Relaxed structures from a DFT study of a vacancy of Se beside a vacancy of Se across the layer in free-standing monolayer 2H-MoSe2

They can include metastable forms and reference structures, such as a clean host or a free molecule. Learned potentials proposed many of the starting structures, and made any amorphous part.

A slab (Mo36Se70, charge +2, net moment 2 μB), relaxed in r2SCAN+rVV10:
106
Lattice="19.822 0 0 -9.911 17.1663 0 0 0 19" pbc="T T F"
Se 3.149 1.924 7.848
Se 6.564 1.913 7.838
Se 9.912 1.913 7.849
Se 13.258 1.913 7.844
Se 1.589 4.625 7.848
Se 4.928 4.752 7.835
Se 8.25 4.765 7.84
Se 11.572 4.764 7.844
Se 14.892 4.751 7.843
Se -3.289 7.587 7.841
Se -0.002 7.581 7.844
Se 3.287 7.588 7.838
Se 6.6 7.622 7.839
Se 9.911 7.629 7.846
Se 13.221 7.621 7.843
Se -4.963 10.486 7.85
Se -1.655 10.473 7.844
Se 1.653 10.474 7.843
Se 4.961 10.488 7.848
Se 8.261 10.5 7.842
Se 11.559 10.499 7.843
Se -6.636 13.385 7.841
Se -3.32 13.357 7.844
Se 0 13.351 7.846
Se 3.319 13.358 7.846
Se 6.634 13.386 7.843
Se 9.909 13.382 7.842
Se -4.997 16.235 7.844
Se -1.665 16.222 7.844
Se 1.665 16.222 7.846
Se 4.995 16.236 7.849
Se 16.669 1.924 7.854
Se -1.594 4.625 7.852
Se -8.353 16.334 7.852
Se 8.349 16.335 7.854
Mo 3.241 0.035 9.499
Mo 6.577 0.01 9.498
Mo 9.91 0.001 9.501
Mo 13.243 0.01 9.504
Mo 16.579 0.035 9.504
Mo -0.001 0.284 9.502
Mo -1.406 2.717 9.502
Mo 1.404 2.717 9.498
Mo 4.898 2.859 9.497
Mo 8.234 2.861 9.499
Mo 11.586 2.861 9.503
Mo 14.922 2.858 9.505
Mo -0.001 5.65 9.499
Mo -3.275 5.674 9.502
Mo 3.273 5.672 9.496
Mo 6.587 5.71 9.498
Mo 9.91 5.714 9.501
Mo 13.232 5.71 9.503
Mo -1.648 8.551 9.5
Mo 1.645 8.551 9.498
Mo 4.944 8.56 9.498
Mo 8.252 8.586 9.5
Mo 11.568 8.586 9.502
Mo 14.876 8.56 9.502
Mo -3.306 11.442 9.5
Mo -0.001 11.432 9.499
Mo 3.304 11.442 9.5
Mo 6.62 11.464 9.502
Mo 9.91 11.465 9.503
Mo 13.2 11.464 9.502
Mo -4.981 14.324 9.5
Mo -1.663 14.31 9.499
Mo 1.661 14.31 9.501
Mo 4.979 14.325 9.503
Mo -8.286 14.354 9.502
Mo 8.284 14.354 9.504
Se 3.151 1.925 11.148
Se 1.591 4.626 11.147
Se 6.562 1.913 11.157
Se 9.908 1.912 11.153
Se 13.256 1.913 11.164
Se 16.671 1.925 11.154
Se -1.591 4.627 11.151
Se 4.927 4.752 11.158
Se 8.247 4.764 11.158
Se 11.57 4.765 11.162
Se 14.893 4.753 11.165
Se -3.287 7.589 11.161
Se 0 7.581 11.154
Se 3.286 7.586 11.156
Se 6.598 7.621 11.158
Se 9.909 7.628 11.157
Se 13.221 7.622 11.162
Se -4.961 10.487 11.153
Se -1.654 10.473 11.155
Se 1.653 10.472 11.155
Se 4.959 10.485 11.151
Se 8.26 10.499 11.161
Se 11.56 10.499 11.162
Se -0.002 13.35 11.154
Se -6.635 13.386 11.161
Se -3.32 13.358 11.155
Se 3.317 13.356 11.157
Se 6.633 13.384 11.163
Se 9.911 13.382 11.164
Se -4.997 16.236 11.154
Se -1.667 16.222 11.155
Se 1.663 16.221 11.158
Se 4.995 16.235 11.159
Se -8.351 16.336 11.15
Se 8.351 16.335 11.153

A slab (Mo36Se70, charge +1, net moment 3 μB), relaxed in r2SCAN+rVV10:
106
Lattice="19.822 0 0 -9.911 17.1663 0 0 0 19" pbc="T T F"
Se 6.569 1.909 7.841
Se 9.906 1.91 7.846
Se 13.251 1.921 7.844
Se -1.627 4.702 7.831
Se 4.924 4.749 7.844
Se 8.246 4.765 7.843
Se 11.565 4.765 7.842
Se 14.876 4.767 7.842
Se -3.297 7.611 7.842
Se -0.004 7.597 7.842
Se 3.286 7.594 7.841
Se 6.598 7.619 7.843
Se 9.905 7.626 7.843
Se 13.216 7.63 7.841
Se -4.959 10.488 7.843
Se -1.652 10.483 7.845
Se 1.657 10.478 7.847
Se 4.956 10.485 7.846
Se 8.257 10.495 7.842
Se 11.563 10.492 7.842
Se -6.62 13.367 7.842
Se -3.31 13.355 7.845
Se 0.002 13.352 7.844
Se 3.321 13.362 7.845
Se 6.639 13.379 7.844
Se 9.915 13.363 7.843
Se -4.983 16.224 7.842
Se -1.66 16.222 7.847
Se 1.67 16.222 7.845
Se 4.997 16.237 7.845
Se -8.302 16.269 7.83
Se 3.167 1.917 7.855
Se 16.65 1.943 7.864
Se 1.592 4.639 7.859
Se 8.359 16.316 7.867
Mo 3.26 0.011 9.5
Mo 6.58 0.005 9.5
Mo 9.916 0.003 9.499
Mo 13.244 0.017 9.499
Mo 16.572 0.033 9.499
Mo 0.108 0.16 9.5
Mo 1.439 2.725 9.5
Mo -1.474 2.867 9.5
Mo 4.906 2.851 9.5
Mo 8.235 2.861 9.499
Mo 11.573 2.858 9.499
Mo 14.916 2.871 9.499
Mo -3.292 5.7 9.5
Mo -0.013 5.676 9.5
Mo 3.271 5.682 9.5
Mo 6.584 5.708 9.499
Mo 9.907 5.716 9.499
Mo 13.218 5.723 9.499
Mo -4.949 8.576 9.499
Mo -1.648 8.567 9.5
Mo 1.643 8.555 9.5
Mo 4.944 8.562 9.499
Mo 8.252 8.583 9.499
Mo 11.559 8.582 9.499
Mo -3.308 11.441 9.5
Mo 0.004 11.438 9.5
Mo 3.31 11.447 9.499
Mo 9.914 11.449 9.499
Mo -6.61 11.454 9.5
Mo 6.611 11.456 9.499
Mo -8.272 14.328 9.5
Mo -4.967 14.315 9.5
Mo -1.654 14.311 9.5
Mo 1.659 14.309 9.499
Mo 4.985 14.323 9.499
Mo 8.295 14.348 9.499
Se 3.168 1.917 11.145
Se 16.649 1.943 11.134
Se 1.592 4.639 11.141
Se 8.359 16.316 11.131
Se 6.57 1.909 11.158
Se 9.906 1.91 11.153
Se 13.251 1.921 11.154
Se -1.627 4.702 11.168
Se 4.924 4.749 11.156
Se 8.246 4.765 11.156
Se 11.565 4.765 11.156
Se 14.876 4.767 11.156
Se -3.297 7.611 11.157
Se -0.004 7.598 11.158
Se 3.286 7.594 11.158
Se 6.598 7.619 11.156
Se 9.905 7.626 11.156
Se 13.216 7.63 11.157
Se -4.959 10.488 11.156
Se -1.652 10.483 11.154
Se 1.657 10.478 11.152
Se 4.956 10.485 11.153
Se 8.257 10.495 11.156
Se 11.563 10.492 11.157
Se -6.62 13.366 11.157
Se -3.309 13.354 11.154
Se 0.002 13.352 11.155
Se 3.321 13.362 11.153
Se 6.639 13.379 11.154
Se 9.915 13.363 11.156
Se -4.983 16.224 11.158
Se -1.66 16.222 11.152
Se 1.67 16.222 11.153
Se 4.997 16.237 11.153
Se -8.302 16.268 11.17

A slab (Mo36Se70, charge +1, net moment 1 μB), relaxed in r2SCAN+rVV10:
106
Lattice="19.822 0 0 -9.911 17.1663 0 0 0 19" pbc="T T F"
Se 6.564 1.911 7.843
Se 9.909 1.911 7.849
Se 13.261 1.917 7.845
Se 16.673 1.926 7.849
Se 4.926 4.751 7.84
Se 8.25 4.766 7.843
Se 11.573 4.763 7.843
Se 14.888 4.753 7.842
Se -3.287 7.585 7.844
Se -0.005 7.582 7.846
Se 3.286 7.589 7.843
Se 6.601 7.621 7.843
Se 9.909 7.628 7.845
Se 13.222 7.625 7.844
Se -4.963 10.486 7.847
Se -1.655 10.476 7.847
Se 1.655 10.473 7.847
Se 4.957 10.487 7.849
Se 8.26 10.501 7.843
Se 11.563 10.498 7.844
Se -0.002 13.35 7.847
Se -6.637 13.387 7.844
Se -3.317 13.355 7.847
Se 3.319 13.361 7.847
Se 6.639 13.386 7.845
Se 9.908 13.378 7.842
Se -4.998 16.231 7.845
Se -1.665 16.223 7.847
Se 1.668 16.22 7.847
Se 8.353 16.337 7.85
Se 3.15 1.924 7.853
Se -1.593 4.63 7.853
Se 1.59 4.624 7.852
Se 4.997 16.237 7.852
Se -8.35 16.333 7.853
Mo 3.245 0.035 9.5
Mo 6.574 0.007 9.5
Mo 9.914 0.001 9.5
Mo 13.241 0.014 9.501
Mo 16.586 0.039 9.502
Mo -0.001 0.279 9.501
Mo -1.412 2.721 9.501
Mo 1.401 2.716 9.5
Mo 4.897 2.858 9.499
Mo 8.235 2.863 9.5
Mo 11.583 2.857 9.501
Mo 14.933 2.861 9.501
Mo 0.002 5.652 9.5
Mo 3.271 5.671 9.499
Mo 6.585 5.709 9.499
Mo 9.912 5.715 9.5
Mo 13.228 5.715 9.501
Mo 16.545 5.667 9.501
Mo 1.642 8.55 9.5
Mo -4.941 8.565 9.501
Mo -1.649 8.555 9.5
Mo 4.946 8.561 9.5
Mo 8.254 8.587 9.5
Mo 11.563 8.583 9.501
Mo -3.312 11.439 9.5
Mo 0.003 11.433 9.5
Mo 3.305 11.446 9.5
Mo -6.616 11.465 9.501
Mo 6.615 11.462 9.501
Mo 9.912 11.46 9.501
Mo -4.977 14.322 9.5
Mo -1.661 14.312 9.5
Mo 1.658 14.307 9.501
Mo 4.982 14.322 9.501
Mo 8.292 14.363 9.501
Mo 11.528 14.355 9.501
Se 3.151 1.925 11.147
Se -1.593 4.63 11.149
Se 1.59 4.625 11.149
Se -8.35 16.333 11.148
Se 6.564 1.911 11.156
Se 9.908 1.911 11.151
Se 13.261 1.917 11.157
Se 16.674 1.926 11.153
Se 4.926 4.751 11.159
Se 8.249 4.766 11.157
Se 11.572 4.763 11.158
Se 14.888 4.753 11.16
Se -3.287 7.586 11.157
Se -0.004 7.583 11.154
Se 3.286 7.588 11.156
Se 6.601 7.621 11.157
Se 9.908 7.628 11.156
Se 13.222 7.625 11.157
Se -4.963 10.486 11.154
Se -1.654 10.476 11.153
Se 1.655 10.472 11.153
Se 4.957 10.486 11.151
Se 8.26 10.501 11.158
Se 11.563 10.498 11.157
Se -0.003 13.35 11.154
Se -6.636 13.388 11.157
Se -3.317 13.355 11.153
Se 3.318 13.36 11.155
Se 6.639 13.386 11.157
Se 9.908 13.378 11.16
Se -4.998 16.232 11.155
Se -1.665 16.223 11.153
Se 1.667 16.22 11.155
Se 4.997 16.237 11.151
Se 8.354 16.338 11.153

A slab (Mo36Se70), relaxed in r2SCAN+rVV10:
106
Lattice="19.822 0 0 -9.911 17.1663 0 0 0 19" pbc="T T F"
Se 6.561 1.914 7.846
Se 9.911 1.911 7.849
Se 13.26 1.914 7.848
Se 4.932 4.754 7.841
Se 8.251 4.764 7.844
Se 11.57 4.763 7.846
Se 14.888 4.754 7.843
Se -3.289 7.585 7.847
Se -0.001 7.581 7.848
Se 3.287 7.585 7.846
Se 6.599 7.624 7.844
Se 9.91 7.629 7.845
Se 13.221 7.623 7.846
Se -4.961 10.487 7.849
Se -1.654 10.474 7.848
Se 1.653 10.474 7.848
Se 4.959 10.488 7.849
Se 8.259 10.499 7.846
Se 11.561 10.499 7.846
Se -6.639 13.386 7.847
Se -3.319 13.357 7.848
Se -0.001 13.351 7.847
Se 3.318 13.358 7.849
Se 6.636 13.387 7.848
Se 9.91 13.377 7.843
Se -4.997 16.235 7.848
Se -1.665 16.221 7.848
Se 1.664 16.221 7.849
Se 3.15 1.924 7.851
Se 16.669 1.924 7.853
Se -1.594 4.626 7.852
Se 1.59 4.625 7.851
Se 4.995 16.235 7.85
Se -8.353 16.334 7.852
Se 8.35 16.334 7.853
Mo 3.24 0.035 9.5
Mo 6.578 0.01 9.499
Mo 9.91 0.003 9.5
Mo 13.242 0.01 9.502
Mo 16.58 0.036 9.502
Mo -0.001 0.279 9.501
Mo -1.412 2.721 9.501
Mo 1.408 2.72 9.5
Mo 4.889 2.863 9.499
Mo 8.238 2.858 9.5
Mo 11.582 2.858 9.501
Mo 14.931 2.863 9.502
Mo -0.001 5.648 9.5
Mo 3.272 5.662 9.499
Mo 6.592 5.713 9.499
Mo 9.91 5.718 9.5
Mo 13.228 5.713 9.501
Mo 16.547 5.663 9.501
Mo -4.945 8.566 9.5
Mo -1.648 8.552 9.5
Mo 1.646 8.552 9.499
Mo 4.942 8.565 9.499
Mo 8.255 8.584 9.5
Mo 11.564 8.584 9.501
Mo -3.309 11.441 9.5
Mo -0.001 11.435 9.5
Mo 3.307 11.441 9.5
Mo -6.617 11.462 9.5
Mo 6.614 11.462 9.501
Mo 9.91 11.46 9.501
Mo -4.98 14.324 9.5
Mo -1.66 14.308 9.5
Mo 1.658 14.309 9.501
Mo 4.978 14.324 9.502
Mo 8.293 14.36 9.502
Mo 11.526 14.36 9.501
Se 3.151 1.925 11.148
Se -1.593 4.627 11.149
Se 1.591 4.626 11.148
Se -8.352 16.335 11.149
Se 6.56 1.914 11.153
Se 9.909 1.911 11.152
Se 13.259 1.914 11.155
Se 16.67 1.925 11.151
Se 4.931 4.754 11.156
Se 8.249 4.763 11.155
Se 11.569 4.764 11.156
Se 14.888 4.755 11.159
Se -3.289 7.585 11.154
Se -0.001 7.582 11.151
Se 3.286 7.584 11.152
Se 6.599 7.623 11.155
Se 9.91 7.628 11.156
Se 13.221 7.624 11.156
Se -4.96 10.487 11.152
Se -1.654 10.474 11.151
Se 1.652 10.473 11.151
Se 4.958 10.487 11.152
Se 8.259 10.498 11.156
Se 11.561 10.498 11.156
Se -6.638 13.387 11.154
Se -3.319 13.357 11.151
Se -0.001 13.35 11.152
Se 3.317 13.357 11.152
Se 6.636 13.386 11.155
Se 9.91 13.377 11.159
Se -4.997 16.235 11.151
Se -1.666 16.221 11.151
Se 1.663 16.221 11.153
Se 4.995 16.235 11.153
Se 8.351 16.334 11.15

A slab (Mo36Se70, charge -1, net moment 1 μB), relaxed in r2SCAN+rVV10:
106
Lattice="19.822 0 0 -9.911 17.1663 0 0 0 19" pbc="T T F"
Se 3.143 1.902 7.849
Se 6.555 1.908 7.848
Se 9.909 1.911 7.849
Se 13.261 1.917 7.848
Se -1.611 4.678 7.838
Se 4.913 4.743 7.844
Se 8.24 4.759 7.847
Se 11.564 4.764 7.846
Se 14.882 4.763 7.843
Se -3.293 7.602 7.845
Se -0.002 7.598 7.845
Se 3.277 7.578 7.849
Se 6.589 7.618 7.847
Se 9.903 7.627 7.846
Se 13.217 7.627 7.846
Se -4.957 10.49 7.848
Se -1.649 10.481 7.847
Se 1.656 10.48 7.848
Se 4.958 10.487 7.85
Se 8.256 10.498 7.847
Se 11.561 10.498 7.846
Se -6.624 13.376 7.845
Se -3.308 13.355 7.847
Se 0.008 13.354 7.847
Se 3.324 13.362 7.848
Se 6.642 13.393 7.849
Se 9.915 13.376 7.844
Se -4.976 16.222 7.844
Se -1.655 16.219 7.847
Se 1.672 16.223 7.848
Se 5.005 16.241 7.848
Se -8.309 16.298 7.834
Se 16.67 1.941 7.865
Se 1.565 4.613 7.857
Se 8.373 16.345 7.869
Mo 3.268 0.005 9.5
Mo 6.589 0 9.5
Mo 9.916 0.003 9.5
Mo 13.248 0.01 9.5
Mo 16.58 0.04 9.5
Mo 0.111 0.25 9.5
Mo 1.376 2.668 9.5
Mo -1.413 2.817 9.5
Mo 4.878 2.851 9.5
Mo 8.233 2.853 9.5
Mo 11.58 2.858 9.5
Mo 14.926 2.874 9.5
Mo -3.286 5.688 9.5
Mo -0.017 5.678 9.5
Mo 3.256 5.653 9.5
Mo 6.579 5.706 9.5
Mo 9.901 5.716 9.5
Mo 13.221 5.718 9.5
Mo -4.948 8.574 9.5
Mo -1.648 8.565 9.5
Mo 1.642 8.562 9.5
Mo 4.935 8.564 9.5
Mo 8.248 8.581 9.5
Mo 11.56 8.584 9.5
Mo -3.303 11.443 9.5
Mo 0.004 11.441 9.5
Mo 3.309 11.446 9.5
Mo -6.611 11.458 9.5
Mo 6.614 11.464 9.5
Mo 9.911 11.458 9.5
Mo -8.276 14.343 9.5
Mo -4.965 14.316 9.5
Mo -1.65 14.308 9.5
Mo 1.665 14.312 9.5
Mo 4.981 14.33 9.5
Mo 8.303 14.36 9.5
Se 16.67 1.941 11.136
Se 1.565 4.613 11.142
Se 8.373 16.345 11.132
Se 3.143 1.902 11.151
Se 6.555 1.908 11.151
Se 9.909 1.911 11.151
Se 13.261 1.917 11.152
Se -1.611 4.678 11.161
Se 4.913 4.743 11.155
Se 8.239 4.759 11.153
Se 11.564 4.764 11.154
Se 14.882 4.763 11.157
Se -3.293 7.602 11.155
Se -0.002 7.598 11.155
Se 3.277 7.578 11.151
Se 6.589 7.618 11.153
Se 9.903 7.627 11.154
Se 13.217 7.627 11.155
Se -4.957 10.49 11.152
Se -1.649 10.481 11.153
Se 1.656 10.48 11.152
Se 4.958 10.487 11.15
Se 8.256 10.498 11.153
Se 11.561 10.498 11.154
Se -6.624 13.376 11.155
Se -3.308 13.355 11.153
Se 0.008 13.354 11.153
Se 3.324 13.362 11.152
Se 6.642 13.393 11.151
Se 9.915 13.376 11.157
Se -4.976 16.222 11.156
Se -1.655 16.219 11.152
Se 1.671 16.223 11.152
Se 5.005 16.241 11.152
Se -8.309 16.298 11.166

A slab (Mo36Se70, charge -1, net moment 1 μB), relaxed in HSE06:
106
Lattice="19.6876 0 0 -9.8438 17.05 0 0 0 19" pbc="T T F"
Se -1.596 4.652 7.844
Se 14.785 4.729 7.85
Se -8.253 16.183 7.844
Se 3.114 1.892 7.861
Se 6.509 1.897 7.857
Se 9.843 1.898 7.857
Se 13.174 1.904 7.856
Se 16.565 1.927 7.874
Se 1.556 4.591 7.861
Se 4.883 4.712 7.851
Se 8.186 4.727 7.853
Se 11.488 4.731 7.853
Se 3.257 7.529 7.857
Se -3.269 7.551 7.853
Se 0 7.553 7.851
Se 6.547 7.566 7.853
Se 9.838 7.574 7.853
Se 13.129 7.574 7.852
Se -4.922 10.418 7.855
Se -1.638 10.412 7.854
Se 1.646 10.411 7.855
Se 4.925 10.415 7.857
Se 8.202 10.424 7.853
Se 11.484 10.424 7.852
Se -6.579 13.283 7.853
Se -3.285 13.266 7.854
Se 0.008 13.264 7.854
Se 3.301 13.271 7.856
Se 6.596 13.297 7.856
Se 9.848 13.28 7.85
Se -4.943 16.113 7.851
Se -1.644 16.11 7.855
Se 1.66 16.114 7.855
Se 4.969 16.129 7.854
Se 8.311 16.223 7.875
Mo 3.246 0.006 9.5
Mo 6.543 0.001 9.5
Mo 9.849 0.003 9.5
Mo 13.159 0.009 9.5
Mo 16.465 0.033 9.5
Mo 0.099 0.234 9.5
Mo 1.354 2.676 9.5
Mo -1.388 2.809 9.5
Mo 4.844 2.837 9.5
Mo 8.178 2.835 9.5
Mo 11.503 2.839 9.5
Mo 14.829 2.856 9.5
Mo -3.261 5.65 9.5
Mo -0.012 5.648 9.5
Mo 3.239 5.616 9.5
Mo 6.537 5.667 9.5
Mo 9.837 5.676 9.5
Mo 13.135 5.678 9.5
Mo -4.913 8.515 9.5
Mo -1.635 8.51 9.5
Mo 1.632 8.506 9.5
Mo 4.905 8.505 9.5
Mo 8.194 8.521 9.5
Mo 11.484 8.524 9.5
Mo -6.566 11.378 9.5
Mo -3.28 11.366 9.5
Mo 0.005 11.365 9.5
Mo 3.288 11.368 9.5
Mo 6.57 11.383 9.5
Mo 9.845 11.376 9.5
Mo -8.221 14.241 9.5
Mo -4.931 14.219 9.5
Mo -1.639 14.212 9.5
Mo 1.653 14.215 9.5
Mo 4.947 14.231 9.5
Mo 8.248 14.255 9.5
Se 3.114 1.892 11.139
Se 6.509 1.897 11.143
Se 9.843 1.898 11.143
Se 13.174 1.904 11.144
Se 16.565 1.927 11.126
Se 1.556 4.591 11.139
Se 4.883 4.713 11.149
Se 8.186 4.727 11.146
Se 11.488 4.731 11.147
Se 3.257 7.529 11.143
Se -3.269 7.551 11.147
Se 0 7.553 11.149
Se 6.547 7.566 11.146
Se 9.838 7.574 11.147
Se 13.129 7.574 11.148
Se -4.922 10.418 11.145
Se -1.638 10.412 11.146
Se 1.646 10.411 11.145
Se 4.925 10.415 11.143
Se 8.202 10.423 11.147
Se 11.484 10.424 11.148
Se -6.579 13.283 11.147
Se -3.285 13.266 11.146
Se 0.008 13.264 11.146
Se 3.301 13.271 11.145
Se 6.596 13.297 11.144
Se 9.848 13.28 11.15
Se -4.942 16.113 11.149
Se -1.644 16.11 11.145
Se 1.66 16.114 11.145
Se 4.969 16.129 11.146
Se 8.311 16.223 11.126
Se -1.596 4.652 11.156
Se 14.785 4.729 11.15
Se -8.253 16.183 11.156

A slab (Mo36Se70, charge -2), relaxed in r2SCAN+rVV10:
106
Lattice="19.822 0 0 -9.911 17.1663 0 0 0 19" pbc="T T F"
Se 3.21 1.865 7.82
Se 6.574 1.898 7.847
Se 9.91 1.908 7.848
Se 13.247 1.92 7.845
Se -1.64 4.675 7.85
Se 4.901 4.733 7.849
Se 8.229 4.76 7.848
Se 11.549 4.77 7.847
Se 14.859 4.773 7.84
Se -3.3 7.604 7.846
Se -0.008 7.589 7.841
Se 6.579 7.62 7.85
Se 9.893 7.636 7.849
Se 13.206 7.637 7.847
Se -4.955 10.49 7.849
Se -1.645 10.474 7.847
Se 1.658 10.472 7.849
Se 8.252 10.512 7.849
Se 11.555 10.512 7.848
Se -3.292 13.344 7.846
Se 0.018 13.345 7.846
Se -6.613 13.377 7.846
Se 3.329 13.362 7.849
Se 9.916 13.403 7.847
Se -4.94 16.202 7.837
Se -1.638 16.208 7.846
Se 1.676 16.22 7.847
Se 5.003 16.249 7.845
Se -8.265 16.297 7.818
Se 16.634 1.957 7.861
Se 1.539 4.558 7.887
Se 3.265 7.562 7.853
Se 4.956 10.489 7.851
Se 6.648 13.413 7.851
Se 8.396 16.399 7.882
Mo 9.925 -0.002 9.5
Mo 13.245 0.012 9.499
Mo 16.555 0.073 9.499
Mo 0.222 0.301 9.5
Mo 1.472 2.509 9.5
Mo -1.465 2.794 9.5
Mo 4.903 2.833 9.5
Mo 8.24 2.85 9.5
Mo 11.572 2.861 9.5
Mo 14.899 2.885 9.5
Mo 3.238 5.634 9.5
Mo -0.061 5.681 9.5
Mo 6.569 5.704 9.5
Mo 9.889 5.721 9.5
Mo 13.203 5.727 9.5
Mo 16.511 5.691 9.5
Mo -4.953 8.576 9.5
Mo -1.646 8.562 9.5
Mo 1.633 8.553 9.5
Mo 4.924 8.563 9.5
Mo 8.239 8.591 9.5
Mo 11.551 8.595 9.5
Mo -3.295 11.436 9.5
Mo 0.008 11.435 9.5
Mo 3.309 11.446 9.5
Mo -6.607 11.461 9.5
Mo 6.61 11.477 9.5
Mo 9.907 11.476 9.5
Mo -4.943 14.304 9.5
Mo -1.636 14.298 9.5
Mo 1.67 14.308 9.5
Mo 4.981 14.339 9.5
Mo -8.259 14.35 9.5
Mo 8.307 14.394 9.5
Mo -6.588 17.149 9.5
Mo -3.299 17.154 9.5
Se 16.633 1.957 11.138
Se 1.539 4.558 11.114
Se 3.265 7.563 11.148
Se 4.956 10.49 11.149
Se 6.648 13.414 11.148
Se 8.396 16.399 11.117
Se 3.21 1.865 11.18
Se 6.574 1.898 11.153
Se 9.911 1.908 11.151
Se 13.247 1.92 11.154
Se -1.64 4.674 11.15
Se 4.901 4.733 11.152
Se 8.23 4.76 11.152
Se 11.549 4.77 11.153
Se 14.859 4.773 11.159
Se -3.3 7.603 11.154
Se -0.008 7.589 11.16
Se 6.579 7.62 11.151
Se 9.893 7.636 11.152
Se 13.206 7.637 11.154
Se -4.955 10.49 11.152
Se -1.645 10.474 11.154
Se 1.658 10.473 11.151
Se 8.252 10.512 11.151
Se 11.555 10.512 11.153
Se -3.292 13.344 11.155
Se 0.018 13.346 11.154
Se -6.613 13.377 11.154
Se 3.329 13.362 11.151
Se 9.916 13.403 11.153
Se -4.94 16.202 11.163
Se -1.638 16.208 11.154
Se 1.677 16.22 11.152
Se 5.004 16.249 11.154
Se -8.265 16.298 11.182

A slab (Mo36Se70, charge -2, net moment 2 μB), relaxed in r2SCAN+rVV10:
106
Lattice="19.822 0 0 -9.911 17.1663 0 0 0 19" pbc="T T F"
Se 3.2 1.879 7.838
Se 6.575 1.9 7.845
Se 9.908 1.904 7.848
Se 13.236 1.91 7.845
Se 16.588 1.925 7.822
Se -1.632 4.701 7.823
Se 4.917 4.74 7.848
Se 8.241 4.76 7.848
Se 11.561 4.766 7.846
Se 14.876 4.763 7.846
Se -3.295 7.61 7.845
Se 6.592 7.62 7.848
Se 9.904 7.633 7.848
Se 13.216 7.633 7.846
Se -4.954 10.495 7.848
Se -1.641 10.471 7.847
Se 1.66 10.469 7.848
Se 8.259 10.508 7.848
Se 11.562 10.51 7.847
Se -3.295 13.345 7.846
Se 0.015 13.343 7.847
Se -6.617 13.383 7.844
Se 3.326 13.355 7.848
Se 9.916 13.399 7.846
Se -4.946 16.207 7.838
Se -1.642 16.208 7.847
Se 1.674 16.213 7.846
Se -8.286 16.317 7.837
Se 1.569 4.569 7.867
Se 0.003 7.572 7.853
Se 3.279 7.567 7.852
Se 4.961 10.487 7.852
Se 6.649 13.404 7.851
Se 5.007 16.239 7.852
Se 8.39 16.383 7.865
Mo 13.239 0.006 9.5
Mo 16.576 0.054 9.499
Mo 0.175 0.319 9.5
Mo 1.463 2.548 9.502
Mo -1.606 2.835 9.5
Mo 4.914 2.844 9.501
Mo 8.241 2.848 9.5
Mo 11.568 2.856 9.5
Mo 14.89 2.862 9.499
Mo -0.018 5.645 9.501
Mo 3.255 5.638 9.501
Mo -3.293 5.701 9.5
Mo 6.583 5.707 9.501
Mo 9.901 5.719 9.5
Mo 13.215 5.722 9.499
Mo -4.948 8.581 9.5
Mo -1.645 8.56 9.5
Mo 1.647 8.552 9.501
Mo 4.937 8.562 9.501
Mo 8.25 8.589 9.5
Mo 11.561 8.593 9.5
Mo -3.293 11.437 9.5
Mo 0.01 11.432 9.5
Mo 3.31 11.441 9.5
Mo -6.605 11.466 9.5
Mo 6.617 11.471 9.5
Mo 9.912 11.473 9.5
Mo -4.947 14.309 9.5
Mo -1.64 14.298 9.5
Mo 1.668 14.303 9.5
Mo 4.981 14.325 9.5
Mo -8.265 14.35 9.5
Mo 8.308 14.389 9.5
Mo -6.591 17.157 9.501
Mo -3.303 17.157 9.501
Mo 0.012 17.161 9.5
Se 1.569 4.57 11.136
Se 0.003 7.572 11.149
Se 3.279 7.567 11.15
Se 4.962 10.487 11.149
Se 6.649 13.404 11.148
Se 5.007 16.239 11.147
Se 8.39 16.383 11.134
Se 3.201 1.878 11.164
Se 6.576 1.9 11.156
Se 9.909 1.904 11.152
Se 13.236 1.91 11.154
Se 16.587 1.924 11.177
Se -1.632 4.7 11.178
Se 4.918 4.74 11.155
Se 8.242 4.76 11.153
Se 11.561 4.766 11.153
Se 14.876 4.763 11.153
Se -3.295 7.61 11.155
Se 6.593 7.621 11.153
Se 9.904 7.633 11.152
Se 13.216 7.633 11.153
Se -4.954 10.495 11.152
Se -1.641 10.472 11.154
Se 1.66 10.469 11.153
Se 8.26 10.508 11.152
Se 11.562 10.51 11.152
Se -3.295 13.345 11.154
Se 0.015 13.343 11.154
Se -6.617 13.383 11.155
Se 3.327 13.356 11.152
Se 9.916 13.399 11.153
Se -4.945 16.207 11.163
Se -1.642 16.208 11.154
Se 1.674 16.213 11.153
Se -8.287 16.317 11.163
